Relaxed structures from a DFT study of gaseous GeEt; name: ethylgermanium

They can include metastable forms and fragments. An ion may have rearranged or come apart. Learned potentials proposed many of the starting structures.

The neutral form of GeEt (2 C, 1 Ge and 5 H atoms, doublet), relaxed in ωB97X-D3(BJ):
8
pbc="F F F"
Ge 1.183 -1.896 -0.628
C -0.445 0.282 0.641
C 0.345 -0.094 -0.615
H -1.267 -0.418 0.815
H 0.192 0.255 1.53
H -0.874 1.287 0.571
H 1.154 0.625 -0.803
H -0.289 -0.042 -1.511

The cation of GeEt (2 C, 1 Ge and 5 H atoms, charge +1, singlet), relaxed in ωB97X-D3(BJ):
8
pbc="F F F"
Ge 1.38 -1.355 0.102
C -0.427 0.207 0.557
C 0.323 -0.027 -0.779
H -1.485 -0.037 0.482
H -0.076 -0.447 1.415
H -0.279 1.215 0.941
H 0.877 0.844 -1.134
H -0.313 -0.402 -1.583

The anion of GeEt (2 C, 1 Ge and 5 H atoms, charge -1, triplet), relaxed in ωB97X-D3(BJ):
8
pbc="F F F"
Ge 1.176 -1.959 -0.586
C -0.434 0.287 0.629
C 0.342 -0.074 -0.639
H -1.244 -0.43 0.803
H 0.219 0.238 1.507
H -0.88 1.294 0.6
H 1.144 0.657 -0.804
H -0.323 -0.012 -1.51
